Relaxed structures: Pnma SrGd2O4(001) on Pmc21 ScAlN2(010) [wurtzite (10-10)]

1 cell of SrGd2O4(001) on 2 of ScAlN2(010), with [010] along [100]; the film is strained by −1.8% and −3.7% in the plane and +2.2% along its normal. The learned potential PET-MAD placed the film on the substrate, for up to three pairs of terminations. DFT then relaxed up to 6 Å on each side of the interface, with the rest of the substrate held and the rest of the film rigid, and the same atoms of each slab alone.

The interface (16 Al, 16 Gd, 32 N, 32 O, 16 Sc and 8 Sr atoms), relaxed in r2SCAN+rVV10:
120
Lattice="3.3217 0 0 0 9.8678 0 0 0 60.48" pbc="T T F"
N 3.315 2.862 7.103
Sc 3.316 4.903 7.078
N 3.315 7.796 7.103
Sc 3.316 9.837 7.078
Al 1.654 2.433 7.94
Al 1.654 7.367 7.94
N 1.654 0.511 8.085
N 1.654 5.445 8.085
N 1.655 2.97 9.754
N 1.655 7.904 9.754
Al 1.656 4.844 9.874
Al 1.656 9.778 9.874
N 3.317 0.309 10.78
Sc 3.318 2.473 10.827
N 3.317 5.243 10.78
Sc 3.318 7.407 10.827
Sc 0 0.003 12.896
N 0 2.775 12.944
Sc 0 4.937 12.896
N 0 7.709 12.944
Al 1.661 2.375 13.871
Al 1.661 7.309 13.871
N 1.661 0.497 13.99
N 1.661 5.431 13.99
N 1.661 2.964 15.642
N 1.661 7.898 15.642
Al 1.661 4.842 15.761
Al 1.661 9.776 15.761
N 0 0.308 16.688
Sc 0 2.47 16.736
N 0 5.242 16.688
Sc 0 7.404 16.736
Sc 0 0.003 18.811
Sc 0 4.937 18.811
N 0 2.775 18.859
N 0 7.709 18.859
Al 1.661 2.375 19.786
Al 1.661 7.309 19.786
N 1.661 0.497 19.905
N 1.661 5.431 19.905
N 1.661 2.964 21.558
N 1.661 7.898 21.558
Al 1.661 4.842 21.677
Al 1.661 9.776 21.677
N 0 0.308 22.604
N 0 5.242 22.604
Sc 0 2.47 22.652
Sc 0 7.404 22.652
Sc 3.32 0.009 24.715
Sc 3.32 4.928 24.739
N 3.32 7.681 24.729
N 3.32 2.8 24.788
Al 1.66 7.245 25.621
Al 1.659 2.437 25.726
N 1.659 0.555 25.773
N 1.659 5.367 25.864
N 1.659 7.885 27.316
Al 1.659 9.735 27.496
N 1.659 2.978 27.575
Al 1.659 4.913 27.728
N 3.32 0.169 28.421
Sc 3.32 7.579 28.446
Sc 3.32 2.255 28.541
N 3.32 5.437 28.692
O 1.658 8.2 30.118
O 3.318 1.912 30.581
Sr 1.658 5.961 30.935
Gd 3.318 9.498 30.919
Gd 1.657 2.697 31.825
O 3.318 4.326 31.966
O 1.658 0.382 32.605
O 3.319 7.34 32.568
Gd 1.658 8.118 33.936
O 1.657 3.099 33.979
Gd 3.319 4.773 34.186
Sr 3.318 1.403 34.718
O 1.658 6.104 35.016
O 3.318 8.841 35.329
O 3.318 3.851 36.24
O 1.657 1.136 36.687
Sr 3.319 6.409 37.039
Gd 3.318 9.665 37.535
Gd 1.658 3.213 37.552
O 1.658 8.182 37.948
O 1.658 5.221 38.669
O 3.317 2.723 39.137
O 3.318 9.629 39.858
Gd 3.318 4.73 40.252
Gd 1.658 8.145 40.271
Sr 1.657 1.536 40.767
O 3.319 6.807 41.116
O 1.658 4.09 41.565
O 1.658 9.025 42.361
O 3.319 1.873 42.812
Sr 1.659 6.468 43.158
Gd 1.658 3.212 43.655
Gd 3.318 9.663 43.673
O 3.319 4.696 44.069
O 3.319 7.655 44.788
O 1.659 0.285 45.258
O 1.659 3.248 45.977
Gd 3.319 4.732 46.391
Gd 1.659 8.147 46.373
Sr 3.32 1.473 46.887
O 1.658 6.07 47.238
O 3.318 8.787 47.685
O 3.318 3.851 48.481
O 1.657 1.1 48.893
Sr 3.317 6.348 49.289
Gd 1.658 3.198 49.762
Gd 3.318 9.697 49.751
O 1.657 8.15 50.122
O 1.656 5.187 50.884
O 3.318 2.44 51.171
O 3.315 9.493 52.199
Gd 1.657 7.82 52.281
Gd 3.32 4.574 52.573
Sr 1.657 1.424 52.731
O 3.318 6.707 53.025
O 1.66 3.594 53.497

The strained slab of Pnma SrGd2O4(001) alone (16 Gd, 32 O and 8 Sr atoms), relaxed in r2SCAN+rVV10:
56
Lattice="3.3217 0 0 0 9.8678 0 0 0 38.4" pbc="T T F"
O 1.657 8.363 7.568
O 3.318 1.648 7.963
Sr 1.657 6.217 8.371
Gd 3.318 9.391 8.488
Gd 1.657 2.714 8.843
O 3.318 4.433 8.926
O 3.318 7.242 9.935
O 1.657 0.217 10.187
O 1.657 3.103 11.03
Gd 3.318 4.701 11.361
Gd 1.657 8.064 11.359
Sr 3.318 1.357 11.89
O 1.657 5.973 12.266
O 3.318 8.695 12.678
O 3.318 3.781 13.462
O 1.657 1.065 13.909
Sr 3.318 6.339 14.26
Gd 1.658 3.143 14.774
Gd 3.318 9.595 14.757
O 1.657 8.112 15.17
O 1.658 5.151 15.89
O 3.317 2.652 16.359
O 3.317 9.559 17.079
Gd 3.318 4.659 17.474
Gd 1.658 8.075 17.493
Sr 1.657 1.465 17.989
O 3.319 6.737 18.338
O 1.657 4.019 18.787
O 1.657 8.955 19.583
O 3.319 1.803 20.034
Sr 1.659 6.397 20.38
Gd 1.658 3.142 20.877
Gd 3.318 9.592 20.895
O 3.318 4.626 21.291
O 3.318 7.585 22.01
O 1.659 0.214 22.48
O 1.659 3.178 23.198
Gd 3.319 4.662 23.613
Gd 1.658 8.077 23.595
Sr 3.319 1.403 24.109
O 1.658 6 24.46
O 3.318 8.716 24.907
O 3.318 3.781 25.702
O 1.656 1.03 26.114
Sr 3.317 6.277 26.511
Gd 1.658 3.127 26.984
Gd 3.317 9.627 26.972
O 1.656 8.079 27.344
O 1.656 5.116 28.106
O 3.318 2.37 28.393
O 3.314 9.423 29.421
Gd 1.657 7.749 29.502
Gd 3.32 4.503 29.795
Sr 1.656 1.353 29.953
O 3.318 6.637 30.247
O 1.66 3.524 30.719
